Relaxed point defects in Zr3Si2 (P4/mbm)

Each is one defect in a periodic cell, named by the atoms that it adds and removes. Nearby atoms may have rearranged, and its site needn't be the most stable one. Unless it was free, the lattice is the bulk crystal's, which may come from another functional.

One Zr vacancy (Si24Zr35, net moment 1.2 μB), relaxed in r2SCAN:
59
Lattice="7.1058 7.1058 0 -7.1058 7.1058 0 0 0 11.1201" pbc="T T T"
Si 0.882 2.73 0
Zr -3.553 3.553 0
Zr 3.553 3.553 0
Si -0.853 4.421 0
Si -4.376 6.224 0
Si 2.684 6.253 0
Zr 0 7.106 0
Si -2.684 7.959 0
Si 4.376 7.988 0
Si 0.853 9.79 0
Si -0.882 11.482 0
Zr -1.216 2.29 1.831
Zr 4.816 5.889 1.831
Zr -4.816 8.322 1.831
Zr 1.216 11.921 1.831
Zr 1.244 4.795 1.852
Zr -2.311 5.862 1.852
Zr 2.311 8.35 1.852
Zr -1.244 9.417 1.852
Si 0.869 2.676 3.702
Zr -3.553 3.553 3.673
Zr 3.553 3.553 3.673
Si -0.863 4.409 3.695
Si -4.43 6.236 3.702
Si 2.697 6.243 3.695
Zr 0 7.106 3.706
Si -2.697 7.969 3.695
Si 4.43 7.975 3.702
Si 0.863 9.803 3.695
Si -0.869 11.535 3.702
Zr 0 0 3.822
Zr -1.244 2.33 5.56
Zr 1.238 4.791 5.56
Zr -2.315 5.867 5.56
Zr 4.776 5.862 5.56
Zr -4.776 8.35 5.56
Zr 2.315 8.344 5.56
Zr -1.238 9.421 5.56
Zr 1.244 11.881 5.56
Zr 0 0 7.298
Si 0.869 2.676 7.419
Zr -3.553 3.553 7.448
Zr 3.553 3.553 7.448
Si -0.863 4.409 7.426
Si -4.43 6.236 7.419
Si 2.697 6.243 7.426
Zr 0 7.106 7.415
Si -2.697 7.969 7.426
Si 4.43 7.975 7.419
Si 0.863 9.803 7.426
Si -0.869 11.535 7.419
Zr -1.216 2.29 9.289
Zr 1.244 4.795 9.268
Zr -2.311 5.862 9.268
Zr 4.816 5.889 9.289
Zr -4.816 8.322 9.289
Zr 2.311 8.35 9.268
Zr -1.244 9.417 9.268
Zr 1.216 11.921 9.289

One Si vacancy (Si23Zr36), relaxed in r2SCAN:
59
Lattice="7.1058 7.1058 0 -7.1058 7.1058 0 0 0 11.1201" pbc="T T T"
Si 0.869 2.704 0
Zr 3.528 3.547 0
Zr -3.555 3.566 0
Si -0.848 4.422 0
Si -4.416 6.242 0
Zr -7.093 7.103 0
Zr -0.006 7.081 0
Si -2.677 7.982 0
Si 4.413 7.966 0
Si 0.865 9.765 0
Si -0.894 11.523 0
Zr -1.229 2.323 1.846
Zr -2.312 5.871 1.847
Zr 4.796 5.885 1.848
Zr -4.788 8.347 1.847
Zr 2.332 8.349 1.848
Zr -1.237 9.422 1.849
Zr 1.231 11.89 1.84
Zr 1.211 4.764 1.887
Si 0.865 2.683 3.712
Zr 3.546 3.554 3.694
Si -0.87 4.418 3.712
Si -4.42 6.239 3.704
Si 2.686 6.239 3.676
Zr 0.002 7.099 3.694
Zr 7.103 7.104 3.695
Si -2.683 7.975 3.704
Si 4.424 7.977 3.702
Si 0.87 9.788 3.7
Zr 3.551 10.656 3.695
Si -0.871 11.529 3.7
Zr -1.239 2.314 5.56
Zr 1.243 4.796 5.56
Zr -2.321 5.876 5.56
Zr 4.79 5.871 5.56
Zr -4.783 8.338 5.56
Zr 2.318 8.343 5.56
Zr -1.237 9.422 5.56
Zr 1.235 11.893 5.56
Si 0.865 2.683 7.408
Zr 3.546 3.554 7.426
Si -0.87 4.418 7.408
Si -4.42 6.239 7.417
Si 2.686 6.239 7.444
Zr 0.002 7.099 7.426
Zr 7.103 7.104 7.425
Si -2.683 7.975 7.417
Si 4.424 7.977 7.418
Si 0.87 9.788 7.42
Zr 3.551 10.656 7.425
Si -0.871 11.529 7.42
Zr 1.211 4.764 9.233
Zr -1.229 2.323 9.274
Zr -2.312 5.871 9.273
Zr 4.796 5.885 9.272
Zr -4.788 8.347 9.273
Zr 2.332 8.349 9.272
Zr -1.237 9.422 9.271
Zr 1.231 11.89 9.28
